Relaxed structures from a DFT study of the etch step *GaF2 + HF(g) → *GaF2-F + H (on 1 O) (HF splitting its H-F bond; once the site has reacted with 2 HF) on bare amorphous InGaZnO4

They can include metastable forms and reference structures, such as a clean host or a free molecule. Learned potentials proposed many of the starting structures, and made any amorphous part.

A slab (F2Ga12H8In12O51Zn12), relaxed in r2SCAN+rVV10 with the first 49 atoms held:
97
Lattice="10.829 0 0 0.3179 10.7511 0 0 0 25" pbc="T T F"
H 6.159 1.301 6.038
H 9.985 6.903 6
O 6.706 1.677 6.732
H 1.831 8.44 6.737
O 10.09 6.826 6.95
O 8.868 9.608 7.05
H 6.772 5.285 7.134
O 2.513 8.651 7.381
H 3.297 10.146 7.561
Zn 3.717 7.121 7.902
Zn 6.086 3.032 8.03
O 6.423 4.947 7.963
O 2.601 5.678 8.016
In 7.698 0.346 8.124
Zn 0.766 6.134 8.088
Ga 9.493 8.29 8.071
O 3.888 10.652 8.162
O 5.386 7.717 8.442
O 4.489 2.702 9.114
O 0.259 7.92 9.051
O 1.716 3.176 9.243
Zn 1.709 9.127 9.236
Ga 4.83 9.322 9.173
O 7.258 2.042 9.269
In 2.622 1.39 9.402
H 9.552 5.044 9.396
O 10.501 5.272 9.447
O 6.345 10.305 9.376
O 8.415 7.617 9.45
In 3.377 4.463 9.578
In 6.727 6.307 9.645
O 9.246 10.389 9.787
O 0.994 0.127 9.881
O 3.435 8.629 10.243
In 5.629 1.426 10.6
O 8.09 4.944 10.619
O 4.987 5.459 10.582
Ga 10.218 0.599 10.681
O 9.913 2.411 10.734
Zn 8.079 2.971 10.749
In 10.23 7.105 10.838
In 7.68 9.351 10.783
In 0.573 3.853 10.89
O 3.678 0.929 11.12
O 2.184 5.177 11.183
Zn 4.381 7.154 11.381
O 6.287 7.765 11.385
O 6.467 2.804 11.964
Zn 2.419 8.977 11.968
O 0.589 8.514 11.874
O 6.557 0.075 11.999
O 10.389 5.468 12.155
O 8.84 8.29 12.182
O 1.538 2.377 12.335
Zn 5.609 4.547 12.327
Ga 8.659 4.97 12.421
O 9.959 0.355 12.571
Ga 2.943 1.229 12.759
O 3.252 7.34 12.911
Ga 7.105 7.515 13.133
Ga 10.23 9.274 13.057
In 2.234 5.472 13.247
O 7.118 5.642 13.174
O 2.803 10.283 13.311
O 8.924 3.348 13.353
In 6.397 1.241 13.638
In 10.716 2.219 13.579
O 4.138 4.575 13.648
O 4.338 1.686 13.879
O 5.768 8.428 14.234
F 0.807 6.741 14.284
O 0.847 4.163 14.443
Zn 3.863 8.473 14.402
O 8.325 7.869 14.559
O 6.474 2.981 14.928
Ga 4.623 3.279 14.869
O 10.664 9.605 14.857
Ga 8.156 3.604 15.042
Zn 1.848 10.447 15.03
O 0.98 1.464 15.235
O 7.515 10.711 15.151
Zn 9.067 0.155 15.369
Ga 7.027 8.96 15.49
O 9.133 2.08 15.723
O 8.924 5.114 15.708
Ga 10.893 5.312 15.789
Zn 0.894 8.057 15.846
O 2.574 8.854 15.76
In 1.897 3.15 16.065
Ga 8.633 6.958 16.166
H 9.834 2.395 16.331
O 1.89 5.371 16.435
O 3.831 3.065 16.454
O 10.423 6.941 16.636
F 10.863 3.614 17.007
O 7.408 8.012 17.003
H 2.048 5.669 17.336

A slab (F2Ga12H8In12O51Zn12), relaxed in r2SCAN+rVV10 with the first 49 atoms held:
97
Lattice="10.829 0 0 0.3179 10.7511 0 0 0 25" pbc="T T F"
H 6.159 1.301 6.038
H 9.985 6.903 6
O 6.706 1.677 6.732
H 1.831 8.44 6.737
O 10.09 6.826 6.95
O 8.868 9.608 7.05
H 6.772 5.285 7.134
O 2.513 8.651 7.381
H 3.297 10.146 7.561
Zn 3.717 7.121 7.902
Zn 6.086 3.032 8.03
O 6.423 4.947 7.963
O 2.601 5.678 8.016
In 7.698 0.346 8.124
Zn 0.766 6.134 8.088
Ga 9.493 8.29 8.071
O 3.888 10.652 8.162
O 5.386 7.717 8.442
O 4.489 2.702 9.114
O 0.259 7.92 9.051
O 1.716 3.176 9.243
Zn 1.709 9.127 9.236
Ga 4.83 9.322 9.173
O 7.258 2.042 9.269
In 2.622 1.39 9.402
H 9.552 5.044 9.396
O 10.501 5.272 9.447
O 6.345 10.305 9.376
O 8.415 7.617 9.45
In 3.377 4.463 9.578
In 6.727 6.307 9.645
O 9.246 10.389 9.787
O 0.994 0.127 9.881
O 3.435 8.629 10.243
In 5.629 1.426 10.6
O 8.09 4.944 10.619
O 4.987 5.459 10.582
Ga 10.218 0.599 10.681
O 9.913 2.411 10.734
Zn 8.079 2.971 10.749
In 10.23 7.105 10.838
In 7.68 9.351 10.783
In 0.573 3.853 10.89
O 3.678 0.929 11.12
O 2.184 5.177 11.183
Zn 4.381 7.154 11.381
O 6.287 7.765 11.385
O 6.467 2.804 11.964
Zn 2.419 8.977 11.968
O 0.594 8.501 11.882
O 6.555 0.072 12.001
O 10.407 5.486 12.171
O 8.843 8.294 12.183
Zn 5.619 4.549 12.322
O 1.534 2.4 12.362
Ga 8.67 4.985 12.417
O 9.973 0.364 12.574
Ga 2.931 1.23 12.76
O 3.243 7.328 12.897
Ga 10.235 9.287 13.043
Ga 7.092 7.516 13.134
In 2.227 5.44 13.239
O 7.124 5.644 13.172
O 8.942 3.368 13.333
O 2.799 10.279 13.314
In 6.378 1.227 13.643
In 10.73 2.232 13.639
O 4.146 4.586 13.64
O 4.323 1.683 13.885
O 5.736 8.412 14.228
F 0.968 6.705 14.416
Zn 3.83 8.456 14.392
O 0.87 4.167 14.531
O 8.297 7.87 14.563
O 6.471 2.969 14.914
Ga 4.616 3.281 14.855
O 10.655 9.604 14.85
Ga 8.152 3.595 15.013
Zn 1.875 10.435 15.053
O 7.462 10.689 15.173
Zn 9.013 0.106 15.347
O 1.043 1.451 15.256
Ga 6.978 8.934 15.502
O 9.158 2.04 15.61
O 8.907 5.083 15.74
O 2.556 8.822 15.776
Ga 10.882 5.275 15.903
Zn 0.825 8.104 15.877
In 1.886 3.117 16.18
Ga 8.588 6.926 16.158
H 9.814 2.358 16.278
O 3.847 3.161 16.451
O 10.374 6.948 16.623
H 2.425 5.755 16.787
O 1.677 5.166 16.927
F 10.746 3.471 16.988
O 7.345 7.959 16.997

A slab (F2Ga12H8In12O51Zn12), relaxed in r2SCAN+rVV10 with the first 49 atoms held:
97
Lattice="10.829 0 0 0.3179 10.7511 0 0 0 25" pbc="T T F"
H 6.159 1.301 6.038
H 9.985 6.903 6
O 6.706 1.677 6.732
H 1.831 8.44 6.737
O 10.09 6.826 6.95
O 8.868 9.608 7.05
H 6.772 5.285 7.134
O 2.513 8.651 7.381
H 3.297 10.146 7.561
Zn 3.717 7.121 7.902
Zn 6.086 3.032 8.03
O 6.423 4.947 7.963
O 2.601 5.678 8.016
In 7.698 0.346 8.124
Zn 0.766 6.134 8.088
Ga 9.493 8.29 8.071
O 3.888 10.652 8.162
O 5.386 7.717 8.442
O 4.489 2.702 9.114
O 0.259 7.92 9.051
O 1.716 3.176 9.243
Zn 1.709 9.127 9.236
Ga 4.83 9.322 9.173
O 7.258 2.042 9.269
In 2.622 1.39 9.402
H 9.552 5.044 9.396
O 10.501 5.272 9.447
O 6.345 10.305 9.376
O 8.415 7.617 9.45
In 3.377 4.463 9.578
In 6.727 6.307 9.645
O 9.246 10.389 9.787
O 0.994 0.127 9.881
O 3.435 8.629 10.243
In 5.629 1.426 10.6
O 8.09 4.944 10.619
O 4.987 5.459 10.582
Ga 10.218 0.599 10.681
O 9.913 2.411 10.734
Zn 8.079 2.971 10.749
In 10.23 7.105 10.838
In 7.68 9.351 10.783
In 0.573 3.853 10.89
O 3.678 0.929 11.12
O 2.184 5.177 11.183
Zn 4.381 7.154 11.381
O 6.287 7.765 11.385
O 6.467 2.804 11.964
Zn 2.419 8.977 11.968
O 0.608 8.436 11.922
O 6.536 0.06 12.004
O 10.416 5.508 12.205
O 8.846 8.3 12.173
Zn 5.626 4.534 12.3
O 1.526 2.5 12.412
Ga 8.673 4.994 12.418
O 9.969 0.363 12.566
Ga 2.89 1.261 12.74
O 3.214 7.32 12.863
Ga 10.243 9.287 13.018
Ga 7.049 7.487 13.13
O 7.115 5.622 13.172
O 2.633 10.357 13.233
O 8.928 3.391 13.338
In 2.249 5.374 13.258
O 4.162 4.541 13.595
In 6.32 1.177 13.662
In 10.698 2.228 13.659
O 4.273 1.652 13.904
O 5.684 8.299 14.273
O 8.26 7.821 14.539
Zn 3.778 8.217 14.494
O 0.774 4.174 14.629
Ga 4.582 3.265 14.846
O 10.661 9.521 14.83
O 6.428 2.909 14.923
Ga 8.108 3.529 15.007
Zn 1.864 10.426 15.012
F 2.046 6.407 15.073
O 7.407 10.608 15.173
O 1.017 1.43 15.254
Zn 9.284 10.728 15.305
O 9.113 1.926 15.498
Ga 6.937 8.856 15.521
Zn 0.943 7.99 15.814
O 2.582 8.893 15.808
O 8.806 4.966 15.89
Ga 10.764 5.045 16.113
Ga 8.583 6.855 16.1
H 9.735 2.219 16.219
In 1.839 3.032 16.237
O 3.798 3.239 16.436
O 10.415 6.855 16.395
F 10.575 3.21 17.019
O 7.396 7.9 17.002
H 2.145 5.495 17.092
O 1.435 4.876 17.296

A slab (F2Ga12H8In12O51Zn12), relaxed in r2SCAN+rVV10 with the first 49 atoms held:
97
Lattice="10.829 0 0 0.3179 10.7511 0 0 0 27.5" pbc="T T F"
H 6.159 1.301 6.038
H 9.985 6.903 6
O 6.706 1.677 6.732
H 1.831 8.44 6.737
O 10.09 6.826 6.95
O 8.868 9.608 7.05
H 6.772 5.285 7.134
O 2.513 8.651 7.381
H 3.297 10.146 7.561
Zn 3.717 7.121 7.902
Zn 6.086 3.032 8.03
O 6.423 4.947 7.963
O 2.601 5.678 8.016
In 7.698 0.346 8.124
Zn 0.766 6.134 8.088
Ga 9.493 8.29 8.071
O 3.888 10.652 8.162
O 5.386 7.717 8.442
O 4.489 2.702 9.114
O 0.259 7.92 9.051
O 1.716 3.176 9.243
Zn 1.709 9.127 9.236
Ga 4.83 9.322 9.173
O 7.258 2.042 9.269
In 2.622 1.39 9.402
H 9.552 5.044 9.396
O 10.501 5.272 9.447
O 6.345 10.305 9.376
O 8.415 7.617 9.45
In 3.377 4.463 9.578
In 6.727 6.307 9.645
O 9.246 10.389 9.787
O 0.994 0.127 9.881
O 3.435 8.629 10.243
In 5.629 1.426 10.6
O 8.09 4.944 10.619
O 4.987 5.459 10.582
Ga 10.218 0.599 10.681
O 9.913 2.411 10.734
Zn 8.079 2.971 10.749
In 10.23 7.105 10.838
In 7.68 9.351 10.783
In 0.573 3.853 10.89
O 3.678 0.929 11.12
O 2.184 5.177 11.183
Zn 4.381 7.154 11.381
O 6.287 7.765 11.385
O 6.467 2.804 11.964
Zn 2.419 8.977 11.968
O 0.589 8.514 11.873
O 6.558 0.075 11.999
O 10.389 5.468 12.155
O 8.84 8.29 12.182
O 1.537 2.379 12.336
Zn 5.609 4.547 12.327
Ga 8.659 4.97 12.421
O 9.959 0.355 12.571
Ga 2.942 1.229 12.758
O 3.252 7.34 12.91
Ga 7.105 7.515 13.133
Ga 10.231 9.274 13.057
In 2.233 5.472 13.247
O 7.119 5.642 13.173
O 2.8 10.284 13.31
O 8.925 3.348 13.354
In 6.396 1.241 13.638
In 10.716 2.216 13.58
O 4.138 4.576 13.648
O 4.337 1.687 13.878
O 5.766 8.426 14.235
F 0.809 6.743 14.284
O 0.847 4.164 14.445
Zn 3.861 8.47 14.403
O 8.323 7.869 14.559
O 6.474 2.98 14.928
Ga 4.622 3.279 14.869
O 10.663 9.605 14.857
Ga 8.156 3.603 15.042
Zn 1.85 10.448 15.032
O 0.982 1.464 15.235
O 7.511 10.709 15.153
Zn 9.063 0.151 15.369
Ga 7.023 8.959 15.491
O 9.133 2.077 15.721
O 8.923 5.112 15.711
Ga 10.891 5.312 15.79
Zn 0.893 8.057 15.846
O 2.574 8.854 15.761
In 1.897 3.151 16.067
Ga 8.631 6.957 16.166
H 9.833 2.39 16.33
O 1.886 5.372 16.441
O 3.83 3.065 16.453
O 10.421 6.941 16.636
F 10.861 3.611 17.008
O 7.405 8.01 17.003
H 2.04 5.668 17.344

A slab (F3Ga12H9In12O51Zn12), relaxed in r2SCAN+rVV10 with the first 49 atoms held:
99
Lattice="10.829 0 0 0.3179 10.7511 0 0 0 27.5" pbc="T T F"
H 6.159 1.301 6.038
H 9.985 6.903 6
O 6.706 1.677 6.732
H 1.831 8.44 6.737
O 10.09 6.826 6.95
O 8.868 9.608 7.05
H 6.772 5.285 7.134
O 2.513 8.651 7.381
H 3.297 10.146 7.561
Zn 3.717 7.121 7.902
Zn 6.086 3.032 8.03
O 6.423 4.947 7.963
O 2.601 5.678 8.016
In 7.698 0.346 8.124
Zn 0.766 6.134 8.088
Ga 9.493 8.29 8.071
O 3.888 10.652 8.162
O 5.386 7.717 8.442
O 4.489 2.702 9.114
O 0.259 7.92 9.051
O 1.716 3.176 9.243
Zn 1.709 9.127 9.236
Ga 4.83 9.322 9.173
O 7.258 2.042 9.269
In 2.622 1.39 9.402
H 9.552 5.044 9.396
O 10.501 5.272 9.447
O 6.345 10.305 9.376
O 8.415 7.617 9.45
In 3.377 4.463 9.578
In 6.727 6.307 9.645
O 9.246 10.389 9.787
O 0.994 0.127 9.881
O 3.435 8.629 10.243
In 5.629 1.426 10.6
O 8.09 4.944 10.619
O 4.987 5.459 10.582
Ga 10.218 0.599 10.681
O 9.913 2.411 10.734
Zn 8.079 2.971 10.749
In 10.23 7.105 10.838
In 7.68 9.351 10.783
In 0.573 3.853 10.89
O 3.678 0.929 11.12
O 2.184 5.177 11.183
Zn 4.381 7.154 11.381
O 6.287 7.765 11.385
O 6.467 2.804 11.964
Zn 2.419 8.977 11.968
O 0.613 8.433 11.947
O 6.583 0.08 11.999
O 1.54 2.402 12.219
O 10.396 5.511 12.211
O 8.845 8.303 12.18
Zn 5.647 4.543 12.303
Ga 8.661 4.983 12.419
O 9.983 0.346 12.561
Ga 2.906 1.235 12.808
O 3.249 7.304 12.906
Ga 10.238 9.279 13.042
Ga 7.093 7.51 13.125
In 2.348 5.371 13.248
O 7.129 5.643 13.182
O 2.94 10.207 13.279
O 8.935 3.375 13.354
In 10.746 2.24 13.531
In 6.381 1.214 13.647
O 4.226 4.541 13.629
O 4.351 1.674 13.901
O 5.778 8.404 14.241
Zn 3.865 8.47 14.371
O 0.836 4.114 14.505
O 8.327 7.817 14.546
O 1.457 1.466 14.727
O 10.725 9.582 14.836
Ga 4.615 3.256 14.892
O 6.502 2.911 14.987
Zn 1.91 10.407 14.982
Ga 8.202 3.494 15.056
F 1.754 6.354 15.074
O 7.516 10.664 15.166
Zn 9.06 0.066 15.335
Ga 7.026 8.914 15.506
O 9.373 2.001 15.554
Ga 10.96 5.273 15.768
O 2.648 8.906 15.813
O 8.911 4.969 15.921
Zn 0.989 8.104 15.918
Ga 8.624 6.897 16.133
In 1.812 2.811 16.266
H 10.003 2.013 16.352
O 3.727 3.296 16.424
O 10.449 6.938 16.399
O 7.436 7.952 17.003
F 0.355 1.705 17.251
O 0.846 4.433 17.265
H 8.939 4.412 17.437
H 0.18 4.161 17.918
F 9.129 3.985 18.272

A slab (F3Ga12H9In12O51Zn12), relaxed in r2SCAN+rVV10 with the first 49 atoms held:
99
Lattice="10.829 0 0 0.3179 10.7511 0 0 0 27.5" pbc="T T F"
H 6.159 1.301 6.038
H 9.985 6.903 6
O 6.706 1.677 6.732
H 1.831 8.44 6.737
O 10.09 6.826 6.95
O 8.868 9.608 7.05
H 6.772 5.285 7.134
O 2.513 8.651 7.381
H 3.297 10.146 7.561
Zn 3.717 7.121 7.902
Zn 6.086 3.032 8.03
O 6.423 4.947 7.963
O 2.601 5.678 8.016
In 7.698 0.346 8.124
Zn 0.766 6.134 8.088
Ga 9.493 8.29 8.071
O 3.888 10.652 8.162
O 5.386 7.717 8.442
O 4.489 2.702 9.114
O 0.259 7.92 9.051
O 1.716 3.176 9.243
Zn 1.709 9.127 9.236
Ga 4.83 9.322 9.173
O 7.258 2.042 9.269
In 2.622 1.39 9.402
H 9.552 5.044 9.396
O 10.501 5.272 9.447
O 6.345 10.305 9.376
O 8.415 7.617 9.45
In 3.377 4.463 9.578
In 6.727 6.307 9.645
O 9.246 10.389 9.787
O 0.994 0.127 9.881
O 3.435 8.629 10.243
In 5.629 1.426 10.6
O 8.09 4.944 10.619
O 4.987 5.459 10.582
Ga 10.218 0.599 10.681
O 9.913 2.411 10.734
Zn 8.079 2.971 10.749
In 10.23 7.105 10.838
In 7.68 9.351 10.783
In 0.573 3.853 10.89
O 3.678 0.929 11.12
O 2.184 5.177 11.183
Zn 4.381 7.154 11.381
O 6.287 7.765 11.385
O 6.467 2.804 11.964
Zn 2.419 8.977 11.968
O 0.59 8.505 11.883
O 6.56 0.075 11.999
O 10.393 5.472 12.156
O 8.839 8.291 12.186
O 1.535 2.371 12.326
Zn 5.613 4.547 12.328
Ga 8.662 4.971 12.419
O 9.963 0.355 12.572
Ga 2.942 1.229 12.759
O 3.242 7.333 12.911
Ga 7.11 7.517 13.132
Ga 10.232 9.277 13.058
In 2.235 5.462 13.246
O 7.124 5.645 13.174
O 8.936 3.351 13.347
O 2.804 10.282 13.31
In 6.394 1.24 13.639
In 10.728 2.215 13.59
O 4.143 4.577 13.645
O 4.338 1.687 13.877
O 5.766 8.426 14.227
F 0.766 6.721 14.32
O 0.87 4.155 14.434
Zn 3.862 8.467 14.4
O 8.324 7.871 14.566
O 6.475 2.985 14.923
Ga 4.618 3.28 14.869
O 10.662 9.603 14.861
Ga 8.16 3.598 15.031
Zn 1.871 10.46 15.044
O 1.004 1.472 15.24
O 7.505 10.707 15.156
Zn 9.057 0.145 15.372
Ga 7.011 8.96 15.494
O 9.14 2.072 15.698
O 8.935 5.122 15.684
Ga 10.891 5.31 15.755
Zn 0.887 8.073 15.844
O 2.573 8.851 15.751
In 1.892 3.164 16.11
Ga 8.596 6.944 16.164
H 9.83 2.392 16.32
O 3.833 3.069 16.453
O 1.832 5.365 16.491
O 10.395 6.958 16.665
F 10.819 3.586 16.98
O 7.376 7.996 17.001
H 1.878 5.669 17.412
H 0.215 6.791 18.092
F 0.861 6.634 18.789
